Relaxed surfaces of IrSbTe (P213)

Miller indices refer to the conventional cell with roughly a = 6.4 Å. A slab's termination, or an adsorbate's site, needn't be the most stable one. Unless it was free, the lattice is the bulk crystal's, which may come from another functional.

A (100) slab (8 Ir, 8 Sb and 8 Te atoms), relaxed in r2SCAN:
24
Lattice="6.4477 0 0 0 6.4477 0 0 0 25.6262" pbc="T T F"
Te 2.392 2.297 7.179
Sb 0.939 5.463 7.201
Ir 0.075 3.229 8.176
Ir 3.175 6.432 8.151
Te 5.659 0.772 8.686
Sb 4.06 4.014 8.751
Sb 2.399 0.895 10.403
Te 0.819 4.106 10.42
Ir 0.018 0.061 11.2
Ir 3.243 3.261 11.182
Sb 5.634 2.459 12.011
Te 4.037 5.696 11.997
Te 2.411 2.472 13.629
Sb 0.814 5.683 13.615
Ir 3.205 0.038 14.444
Ir 6.43 3.285 14.426
Te 5.629 0.882 15.206
Sb 4.049 4.119 15.224
Sb 2.387 0.79 16.876
Te 0.789 3.996 16.94
Ir 6.373 0.005 17.45
Ir 3.272 3.208 17.475
Sb 5.509 2.239 18.426
Te 4.055 5.521 18.447

A (201) slab (16 Ir, 16 Sb and 16 Te atoms), relaxed in r2SCAN:
48
Lattice="6.4477 0 0 0 14.4176 0 0 0 25.1433" pbc="T T F"
Sb 3.48 1.876 7.145
Sb 2.28 12.569 7.208
Ir 3.339 4.314 7.807
Te 2.307 6.751 7.779
Te 4.067 10.406 7.836
Ir 6.445 11.486 7.806
Te 5.802 4.616 8.42
Te 0.829 1.183 8.501
Ir 3.255 14.407 8.952
Ir 0.017 7.148 9.093
Sb 5.644 13.337 9.333
Sb 0.883 9.646 9.351
Sb 4.017 7.542 9.995
Sb 2.466 3.984 10.139
Ir 0.079 2.902 10.406
Ir 3.229 10.062 10.421
Te 4.099 1.778 10.778
Te 2.464 12.608 10.764
Te 0.799 6.84 11.516
Te 5.657 10.448 11.47
Ir 0.036 13.002 11.832
Ir 3.238 5.774 11.853
Sb 0.862 1.085 12.185
Sb 5.633 4.656 12.209
Sb 2.409 9.761 12.935
Sb 4.086 13.333 12.959
Ir 3.26 1.416 13.312
Ir 0.015 8.643 13.29
Te 4.023 7.577 13.628
Te 2.433 3.97 13.674
Te 5.688 1.81 14.379
Te 0.875 12.64 14.365
Ir 0.005 4.356 14.722
Ir 3.302 11.516 14.737
Sb 5.69 10.434 15.004
Sb 0.793 6.876 15.148
Sb 2.42 1.08 15.81
Sb 4.106 4.771 15.793
Ir 3.241 7.27 16.05
Ir 0.031 0.011 16.191
Te 4.052 13.234 16.643
Te 2.578 9.801 16.723
Ir 3.221 2.932 17.337
Te 0.843 4.012 17.308
Ir 0.116 10.103 17.336
Te 5.531 7.666 17.365
Sb 5.504 1.849 17.935
Sb 0.256 12.542 17.999

A (110) slab (12 Ir, 12 Sb and 12 Te atoms), relaxed in r2SCAN:
36
Lattice="6.4477 0 0 0 9.1185 0 0 0 27.9963" pbc="T T F"
Te 6.331 6.848 7.14
Te 4.061 3.37 8.157
Sb 2.292 5.625 8.395
Ir 6.359 4.535 8.509
Ir 6.392 9.012 8.549
Sb 3.951 -0.001 9.31
Sb 0.786 2.226 9.413
Ir 3.188 2.242 10.522
Sb 5.558 5.686 10.626
Ir 3.192 6.88 10.558
Te 0.782 7.972 10.669
Te 5.616 2.263 11.718
Te 2.386 4.558 11.691
Sb 2.387 1.167 12.817
Ir 6.443 -0.001 12.916
Ir 6.409 4.572 12.862
Te 4.011 7.993 12.855
Sb 4.014 4.569 13.986
Sb 0.79 6.829 14.01
Ir 3.219 2.28 15.081
Te 0.787 3.405 15.141
Ir 3.185 6.826 15.134
Sb 5.611 1.113 15.179
Te 2.392 0.017 16.279
Te 5.61 6.84 16.305
Te 4.006 3.426 17.327
Ir 6.416 4.518 17.438
Sb 2.334 5.712 17.37
Ir 6.412 0.038 17.475
Sb 4.01 0.054 18.583
Sb 0.727 2.28 18.687
Ir 3.168 2.386 19.447
Ir 3.135 6.863 19.487
Sb 5.516 5.773 19.601
Te 0.837 8.028 19.84
Te 3.107 4.55 20.856

A (210) slab (16 Ir, 16 Sb and 16 Te atoms), relaxed in r2SCAN:
48
Lattice="6.4477 0 0 0 14.4176 0 0 0 26.5754" pbc="T T F"
Te 4.133 1.69 7.175
Te 6.185 5.419 7.194
Ir 6.408 2.852 7.746
Sb 2.426 3.986 7.812
Sb 0.976 0.438 7.856
Ir 3.201 0.118 9.119
Ir 6.357 7.04 9.155
Sb 3.941 6.863 9.978
Te 4.087 10.447 9.995
Te 5.66 14.003 9.984
Sb 5.53 3.209 10.086
Ir 3.165 4.351 10.381
Ir 6.409 11.529 10.57
Sb 0.799 9.003 10.712
Sb 2.391 12.601 10.736
Te 2.341 1.824 10.776
Te 0.752 5.367 10.823
Ir 3.191 8.631 11.814
Ir 6.394 1.45 11.853
Sb 3.995 1.075 12.92
Te 3.991 4.698 12.928
Te 5.621 8.289 12.926
Sb 5.563 11.868 12.966
Ir 3.194 12.985 13.248
Ir 6.418 5.758 13.328
Sb 2.339 6.875 13.609
Te 2.397 10.454 13.649
Te 0.767 14.044 13.647
Sb 0.771 3.25 13.655
Ir 3.171 2.876 14.722
Ir 6.415 10.111 14.761
Te 5.565 2.502 15.799
Sb 5.615 6.142 15.839
Te 3.976 13.376 15.752
Sb 4.023 9.739 15.863
Ir 3.185 7.214 16.005
Ir 6.389 14.391 16.194
Sb 2.306 1.116 16.489
Te 2.436 4.74 16.592
Te 0.864 8.296 16.58
Sb 0.717 11.88 16.597
Ir 3.133 11.703 17.421
Ir 6.425 4.207 17.457
Sb 4.2 3.887 18.719
Sb 5.65 0.339 18.763
Ir 3.184 1.474 18.83
Te 0.909 2.635 19.4
Te 2.961 13.324 19.381
